Relaxed surfaces of AsScS (P4/nmm)

Miller indices refer to the conventional cell with roughly a = 3.7 Å, c = 7.8 Å. A slab's termination, or an adsorbate's site, needn't be the most stable one. Unless it was free, the lattice is the bulk crystal's, which may come from another functional.

A (101) slab (10 As, 10 S and 10 Sc atoms), relaxed in r2SCAN+rVV10:
30
Lattice="3.6669 0 0 0 8.8333 0 0 0 30.7392" pbc="T T F"
As 2.75 5.794 7.006
S 2.75 1.47 7.521
As 0.917 6.262 8.581
Sc 2.75 3.753 8.763
Sc 0.917 0.436 8.859
S 0.917 2.642 10.12
S 2.75 8.815 10.783
As 2.75 5.39 11.116
Sc 2.75 2.506 12.01
Sc 0.917 7.562 12.216
As 0.917 4.761 12.686
S 0.917 1.126 13.332
S 2.75 7.403 14.124
As 2.75 3.835 14.604
Sc 2.75 0.987 15.28
Sc 0.917 6.024 15.459
As 0.917 3.176 16.135
S 0.917 8.442 16.615
S 2.75 5.885 17.407
As 2.75 2.25 18.053
Sc 2.75 8.283 18.524
Sc 0.917 4.505 18.73
As 0.917 1.621 19.623
S 0.917 7.029 19.956
S 2.75 4.369 20.62
Sc 2.75 6.575 21.881
Sc 0.917 3.258 21.976
As 2.75 0.749 22.158
S 0.917 5.541 23.218
As 0.917 1.217 23.733

A (111) slab (10 As, 10 S and 10 Sc atoms), relaxed in r2SCAN+rVV10:
30
Lattice="5.1858 0 0 2.5929 8.4442 0 0 0 25.7965" pbc="T T F"
S 2.593 2.393 7.584
Sc 5.186 1.782 7.839
As 3.987 7.598 7.921
As 6.385 7.598 7.921
S 5.186 4.281 8.281
Sc 2.593 4.843 8.567
Sc 2.593 0.96 9.941
S 5.186 1.62 10.264
As 3.824 6.83 10.309
As 6.548 6.83 10.309
S 2.593 3.542 10.74
Sc 5.186 4.21 10.913
Sc 5.186 0.189 12.435
S 2.593 0.876 12.591
As 3.977 6.056 12.898
As 6.394 6.056 12.898
S 5.186 2.791 13.205
Sc 2.593 3.478 13.362
Sc 5.186 7.901 14.884
S 5.186 0.125 15.056
S 2.593 2.047 15.532
As 3.824 5.281 15.487
As 6.548 5.281 15.487
Sc 5.186 2.707 15.856
Sc 2.593 7.268 17.229
S 5.186 7.83 17.516
As 3.987 4.513 17.876
As 6.385 4.513 17.876
Sc 2.593 1.885 17.958
S 5.186 1.274 18.213

A (001) slab (4 As, 4 S and 4 Sc atoms), relaxed in r2SCAN+rVV10:
12
Lattice="3.6669 0 0 0 3.6669 0 0 0 28.9801" pbc="T T F"
S 2.75 2.75 7.367
Sc 0.917 0.917 8.157
As 2.75 0.917 10.471
As 0.917 2.75 10.471
Sc 2.75 2.75 12.816
S 0.917 0.917 13.495
S 2.75 2.75 15.485
Sc 0.917 0.917 16.164
As 2.75 0.917 18.509
As 0.917 2.75 18.509
Sc 2.75 2.75 20.823
S 0.917 0.917 21.613

A (110) slab (20 As, 20 S and 20 Sc atoms), relaxed in r2SCAN+rVV10:
60
Lattice="8.0362 0 0 0 10.3716 0 0 0 27.8645" pbc="T T F"
As 7.994 1.377 7.518
As 7.952 3.776 7.496
S 5.109 7.773 8.683
S 4.889 2.576 8.789
S 2.982 5.22 8.752
S 2.974 10.313 8.762
Sc 2.285 2.58 8.909
Sc 5.536 0.052 8.982
Sc 5.54 5.113 8.961
Sc 2.583 7.766 9.071
As 7.976 3.938 9.944
As 0.005 6.417 9.898
As 7.97 1.24 9.99
As 0.006 9.12 9.96
Sc 5.649 2.583 11.345
Sc 5.731 7.77 11.323
Sc 2.307 0.026 11.374
S 2.975 2.587 11.398
Sc 2.321 5.157 11.372
S 4.991 5.177 11.396
S 3.049 7.774 11.442
S 4.984 10.365 11.411
As 0.001 6.518 12.477
As 8.032 9.04 12.492
As 8.034 1.34 12.693
As 8.031 3.82 12.664
S 5.009 2.59 13.93
S 3.027 5.188 13.935
Sc 5.722 5.192 13.909
Sc 2.302 7.781 13.948
S 5.03 7.783 13.916
S 3.007 10.368 13.949
Sc 5.734 10.369 13.917
Sc 2.314 2.587 13.955
As 0.006 3.959 15.201
As 0.002 6.438 15.171
As 8.035 1.261 15.387
As 0.005 9.11 15.372
S 4.987 0.005 16.422
Sc 2.305 0.009 16.542
S 3.046 2.602 16.469
Sc 5.715 2.621 16.492
Sc 2.387 5.195 16.52
S 5.061 5.192 16.466
S 3.052 7.785 16.453
Sc 5.729 7.753 16.49
As 0.061 3.841 17.92
As 0.066 6.539 17.874
As 8.03 9.031 17.905
As 8.032 1.362 17.967
Sc 5.453 0.013 18.793
Sc 2.496 2.666 18.904
Sc 2.5 7.726 18.883
Sc 5.752 5.199 18.955
S 5.054 2.558 19.112
S 3.147 5.202 19.075
S 5.063 7.837 19.103
S 2.927 0.005 19.181
As 0.042 6.402 20.346
As 0.084 4.003 20.368

A (212) slab (14 As, 14 S and 14 Sc atoms), relaxed in r2SCAN+rVV10:
42
Lattice="8.1995 0 0 1.6399 8.6797 0 0 0 25.5218" pbc="T T F"
S 8.695 7.287 7.497
As 7.642 2.311 7.755
Sc 2.711 8.158 8.306
As 1.775 2.339 8.357
Sc 8.782 4.973 8.648
S 5.284 7.902 8.897
S 2.909 5.767 9.088
As 4.528 2.771 9.263
Sc 6.075 0.099 9.429
As 6.851 2.937 10.014
Sc 5.241 5.528 10.162
S 7.76 6.369 10.522
S 1.986 8.544 10.591
As 1.278 3.2 10.752
Sc 2.895 0.747 10.932
As 3.647 3.454 11.45
Sc 2.054 6.044 11.584
S 5.328 0.436 11.968
S 4.492 6.989 12.072
As 6.214 3.914 12.442
Sc 7.754 1.421 12.461
As 8.545 4.142 13.08
Sc 7.005 6.635 13.06
S 2.067 1.066 13.449
S 9.431 7.62 13.554
Sc 4.505 2.012 13.938
As 2.912 4.602 14.071
Sc 3.664 7.308 14.59
As 5.281 4.855 14.77
S 6.214 8.191 14.931
S 6.999 1.687 15
Sc 1.319 2.528 15.36
As 7.908 5.119 15.508
Sc 8.684 7.957 16.093
As 2.032 5.285 16.258
S 3.65 2.289 16.434
S 1.275 0.154 16.625
Sc 5.977 3.083 16.874
As 4.784 5.717 17.165
Sc 5.489 8.578 17.216
As 7.117 5.744 17.766
S 6.064 0.768 18.025

A (114) slab (14 As, 14 S and 14 Sc atoms), relaxed in r2SCAN+rVV10:
42
Lattice="5.1858 0 0 0 13.1206 0 0 0 27.6182" pbc="T T F"
S 0 1.679 7.538
Sc 2.593 2.199 8.211
As 1.201 4.833 8.973
As 3.985 4.833 8.973
S 2.593 12.983 9.087
Sc 0 0.432 9.677
Sc 2.593 7.025 10.284
S 0 7.626 10.5
S 0 11.106 10.53
As 1.364 2.943 10.596
As 3.822 2.943 10.596
Sc 2.593 11.626 11.232
Sc 0 5.253 11.699
S 2.593 9.05 11.972
As 1.209 0.867 12.344
As 3.977 0.867 12.344
S 2.593 5.65 12.292
Sc 0 9.389 12.464
Sc 2.593 3.209 13.363
S 0 6.986 13.734
As 1.365 11.894 13.809
As 3.821 11.894 13.809
S 0 3.681 13.884
Sc 2.593 7.458 14.255
Sc 0 1.278 15.154
S 2.593 5.017 15.326
As 1.209 9.8 15.274
As 3.977 9.8 15.274
S 2.593 1.617 15.646
Sc 0 5.414 15.919
Sc 2.593 12.162 16.386
As 1.364 7.724 17.023
As 3.822 7.724 17.023
S 0 3.041 17.118
S 0 12.682 17.088
Sc 2.593 3.642 17.334
Sc 0 10.235 17.941
S 2.593 10.804 18.531
As 1.201 5.834 18.645
As 3.985 5.834 18.645
Sc 2.593 8.468 19.407
S 0 8.988 20.08

A (213) slab (16 As, 16 S and 16 Sc atoms), relaxed in r2SCAN+rVV10:
48
Lattice="8.1995 0 0 -1.6399 9.4225 0 0 0 26.4299" pbc="T T F"
S 5.49 9.033 7.509
As 1.956 3.09 7.975
Sc 1.198 0.312 8.274
As 4.272 3.615 8.396
S 3.71 0.154 8.801
Sc 5.535 6.8 8.977
As 6.961 4.153 9.229
Sc 6.028 1.17 9.294
S -0.342 7.507 9.323
As 1.11 4.531 9.758
S 0.348 1.144 10.382
Sc 1.99 7.457 10.389
Sc 2.865 2.154 10.535
As 3.721 4.995 10.474
S 4.502 8.385 10.665
As 6.088 5.285 11.278
S 5.306 1.956 11.648
Sc -1.232 8.231 11.72
Sc -0.417 2.998 11.99
S 1.232 9.241 12.035
As 0.469 5.782 12.212
As 2.839 6.167 12.807
S 2.069 2.778 12.994
Sc 3.694 9.054 13.106
Sc 4.505 3.789 13.324
S 7.77 0.643 13.435
As 5.36 6.677 13.622
As -0.469 7.061 14.218
Sc 2.057 0.423 14.44
S 6.968 3.602 14.394
Sc 1.232 4.612 14.71
S 4.534 1.465 14.782
As 2.112 7.559 15.152
S 3.698 4.458 15.765
Sc 6.974 1.267 15.895
S 1.292 2.277 16.048
Sc 6.209 5.386 16.041
As 4.478 7.848 15.956
As -1.11 8.313 16.672
Sc 3.811 2.251 17.135
S 0.342 5.336 17.107
As 1.239 8.69 17.201
Sc 2.664 6.043 17.453
S 6.13 3.266 17.629
As 3.928 9.228 18.034
Sc 0.442 3.108 18.155
As 7.883 0.331 18.455
S 2.71 3.81 18.92

A (215) slab (18 As, 18 S and 18 Sc atoms), relaxed in r2SCAN+rVV10:
54
Lattice="8.1995 0 0 0 11.4809 0 0 0 26.0797" pbc="T T F"
S 7.142 0.652 7.53
Sc 1.192 1.478 8.128
S 3.595 2.279 8.245
As 6.914 5.33 8.152
As 1.021 5.914 8.515
Sc 6.088 2.628 8.911
As 3.736 6.688 9.226
As 6.069 7.248 9.397
Sc 7.217 10.279 9.487
S 1.39 11.118 9.617
S 0.372 2.916 9.852
Sc 2.818 4.031 10.011
As 0.497 7.819 10.081
S 6.082 0.834 10.679
As 2.829 8.359 10.756
Sc 3.641 11.333 10.761
S 5.301 4.035 10.924
Sc 7.75 5.188 10.946
As 5.365 9.091 11.486
Sc 0.412 1.012 11.782
S 2.865 2.05 11.821
Sc 4.486 6.311 12.031
S 2.014 5.23 12.078
As 7.744 9.62 12.118
As 2.06 10.311 12.808
Sc 5.329 2.155 12.938
S 7.792 3.197 12.953
S 6.967 6.403 13.127
Sc 1.23 7.445 13.141
As 4.499 10.77 13.271
Sc 2.073 3.289 14.049
S 4.546 4.37 14.001
As 7.015 11.461 13.962
S 3.695 7.551 14.258
Sc 6.147 8.589 14.298
As 1.194 0.509 14.593
Sc 7.009 4.413 15.133
S 1.259 5.566 15.156
As 3.73 1.241 15.323
Sc 2.918 9.748 15.319
S 0.478 8.767 15.401
As 6.063 1.782 15.999
Sc 3.741 5.57 16.069
S 6.187 6.685 16.228
S 5.17 9.963 16.462
Sc 7.542 10.802 16.593
As 0.49 2.352 16.683
As 2.824 2.912 16.854
Sc 0.472 6.972 17.169
As 5.538 3.686 17.565
S 2.964 7.321 17.834
As 7.845 4.27 17.928
Sc 5.367 8.123 17.952
S 7.617 8.948 18.549

A (117) slab (20 As, 20 S and 20 Sc atoms), relaxed in r2SCAN+rVV10 with the first 32 atoms held:
60
Lattice="5.1858 0 0 2.5929 19.8498 0 0 0 28.8243" pbc="T T F"
As 3.889 18.361 11.788
As 6.482 18.361 11.788
S 5.186 5.662 11.927
Sc 5.186 11.484 12.266
Sc 5.186 3.018 12.36
S 5.186 8.84 12.699
As 3.889 15.991 12.838
As 6.482 15.991 12.838
S 2.593 3.291 12.976
Sc 2.593 9.113 13.315
Sc 2.593 0.648 13.41
S 2.593 6.469 13.748
As 3.889 13.62 13.887
As 6.482 13.62 13.887
S 5.186 0.921 14.026
Sc 5.186 6.742 14.365
Sc 2.593 18.126 14.459
S 5.186 4.098 14.798
As 3.889 11.249 14.937
As 6.482 11.249 14.937
S 5.186 18.399 15.076
Sc 2.593 4.371 15.415
Sc 5.186 15.756 15.509
S 2.593 1.727 15.848
As 1.296 8.878 15.987
As 3.889 8.878 15.987
S 2.593 16.029 16.126
Sc 5.186 2 16.465
Sc 2.593 13.385 16.559
S 2.593 19.206 16.898
As 1.296 6.507 17.037
As 3.889 6.507 17.037
S 5.186 0.351 7.499
Sc 2.593 0.69 8.268
S 5.186 18.04 8.518
Sc 2.593 18.393 9.207
S 2.593 15.758 9.521
As 1.258 3.224 9.609
As 3.928 3.224 9.609
Sc 5.186 16.112 10.284
S 5.186 13.469 10.529
As 1.298 0.96 10.731
As 3.888 0.96 10.731
Sc 2.593 13.811 11.281
Sc 2.593 5.139 11.47
S 2.593 11.122 11.557
S 5.186 13.746 17.267
Sc 5.186 19.729 17.354
Sc 5.186 11.057 17.543
As 1.298 4.058 18.093
As 3.888 4.058 18.093
S 2.593 11.399 18.295
Sc 2.593 8.756 18.54
As 1.258 1.794 19.216
As 3.928 1.794 19.216
S 5.186 9.111 19.303
Sc 5.186 6.475 19.618
S 2.593 6.828 20.307
Sc 2.593 4.329 20.557
S 5.186 4.668 21.325

A (116) slab (18 As, 18 S and 18 Sc atoms), relaxed in r2SCAN+rVV10 with the first 26 atoms held:
54
Lattice="5.1858 0 0 0 17.5104 0 0 0 28.5997" pbc="T T F"
As 1.296 16.591 11.92
As 3.889 16.591 11.92
Sc 0 3.614 12.221
S 0 9.445 12.21
S 2.593 3.923 12.82
Sc 2.593 9.754 12.809
As 1.296 14.287 13.11
As 3.889 14.287 13.11
Sc 2.593 1.31 13.411
S 2.593 7.141 13.4
S 0 1.619 14.01
Sc 0 7.451 13.999
As 1.296 11.984 14.3
As 3.889 11.984 14.3
S 0 4.838 14.59
Sc 0 16.517 14.601
Sc 2.593 5.147 15.189
S 2.593 16.826 15.2
As 1.296 9.68 15.49
As 3.889 9.68 15.49
S 2.593 2.534 15.78
Sc 2.593 14.213 15.791
Sc 0 2.843 16.379
S 0 14.522 16.39
As 1.296 7.376 16.68
As 3.889 7.376 16.68
S 0 0.65 7.516
Sc 2.593 1.039 8.262
S 2.593 16.074 8.675
Sc 0 16.472 9.341
As 1.236 3.642 9.45
As 3.95 3.642 9.45
S 0 13.863 9.802
Sc 2.593 14.259 10.549
As 1.324 1.476 10.703
As 3.862 1.476 10.703
S 2.593 11.628 10.965
Sc 2.593 5.654 11.179
S 0 6.151 11.542
Sc 0 12.037 11.707
Sc 0 11.931 16.893
S 0 0.306 17.057
Sc 2.593 0.803 17.421
S 2.593 12.34 17.635
As 1.324 4.981 17.897
As 3.862 4.981 17.897
Sc 2.593 9.709 18.051
S 0 10.105 18.797
As 1.236 2.815 19.15
As 3.95 2.815 19.15
Sc 0 7.495 19.259
S 2.593 7.893 19.925
Sc 2.593 5.418 20.338
S 0 5.807 21.084

A (112) slab (20 As, 20 S and 20 Sc atoms), relaxed in r2SCAN+rVV10:
60
Lattice="9.5642 0 0 0 10.3716 0 0 0 25.7933" pbc="T T F"
As 8.112 1.149 7.434
As 8.14 9.132 7.489
S 1.698 2.652 7.906
S 1.698 7.714 7.921
Sc 1.127 10.358 8.036
Sc 1.59 5.184 8.125
S 3.429 10.364 9.099
S 3.653 5.185 9.209
As 6.751 1.329 9.497
As 6.686 3.772 9.465
As 6.672 6.588 9.507
Sc 3.958 2.549 9.561
Sc 3.949 7.821 9.58
As 6.733 9.049 9.572
Sc 9.335 2.516 9.858
Sc 9.331 7.852 9.891
S 0.282 5.186 10.12
S 0.356 -0.001 10.342
S 2.089 2.606 11.274
S 2.077 7.761 11.306
As 5.451 3.899 11.67
Sc 2.716 5.178 11.682
As 5.45 6.438 11.67
Sc 2.649 10.37 11.678
As 5.312 1.221 11.808
As 5.313 9.127 11.802
Sc 7.994 5.182 11.977
Sc 7.958 10.368 11.995
S 8.586 2.594 12.343
S 8.57 7.775 12.402
S 0.717 5.19 13.392
S 0.701 -0.001 13.451
Sc 1.329 2.596 13.799
Sc 1.293 7.783 13.816
As 3.975 1.372 13.985
As 3.974 3.837 13.991
Sc 6.638 2.594 14.115
As 3.837 6.526 14.123
Sc 6.571 7.786 14.111
As 3.836 9.066 14.124
S 7.21 5.203 14.487
S 7.198 10.358 14.52
S 8.931 2.594 15.452
S 9.005 7.778 15.674
Sc 9.517 0.077 15.936
Sc 9.52 5.112 15.903
Sc 5.329 0.044 16.232
As 2.554 3.915 16.222
Sc 5.338 5.144 16.213
As 2.536 1.264 16.296
As 2.615 6.376 16.286
As 2.601 9.193 16.329
S 5.634 7.78 16.584
S 5.858 2.6 16.695
Sc 7.698 7.781 17.668
Sc 8.16 2.607 17.757
S 7.589 5.25 17.872
S 7.589 10.313 17.888
As 1.147 3.833 18.304
As 1.176 1.444 18.359

A (115) slab (16 As, 16 S and 16 Sc atoms), relaxed in r2SCAN+rVV10 with the first 22 atoms held:
48
Lattice="5.1858 0 0 2.5929 15.2532 0 0 0 28.2335" pbc="T T F"
Sc 5.186 4.369 12.014
Sc 2.593 10.537 12.121
As 3.889 15.079 12.068
As 6.482 15.079 12.068
S 2.593 4.724 12.587
S 2.593 7.978 12.914
Sc 2.593 2.165 13.38
As 3.889 12.876 13.434
As 6.482 12.876 13.434
Sc 5.186 8.333 13.488
S 5.186 2.52 13.953
S 5.186 5.774 14.28
Sc 2.593 15.214 14.746
As 3.889 10.672 14.8
As 6.482 10.672 14.8
Sc 2.593 6.129 14.854
S 2.593 0.316 15.319
S 2.593 3.57 15.647
Sc 5.186 13.01 16.112
Sc 5.186 3.925 16.22
As 3.889 8.468 16.166
As 6.482 8.468 16.166
S 5.186 1.098 7.537
Sc 2.593 1.559 8.253
S 5.186 14.354 8.84
As 1.214 4.203 9.233
As 3.972 4.203 9.233
Sc 2.593 14.806 9.467
S 2.593 12.221 10.139
As 1.348 2.108 10.675
As 3.838 2.108 10.675
Sc 2.593 6.307 10.797
Sc 5.186 12.695 10.86
S 5.186 6.844 11.161
S 5.186 10.165 11.46
S 2.593 13.383 16.774
S 5.186 1.45 17.072
Sc 2.593 1.988 17.436
Sc 2.593 10.852 17.374
As 1.348 6.186 17.558
As 3.838 6.186 17.558
S 5.186 11.326 18.095
Sc 5.186 8.741 18.766
As 1.214 4.091 19.001
As 3.972 4.091 19.001
S 2.593 9.193 19.394
Sc 2.593 6.735 19.98
S 5.186 7.197 20.697
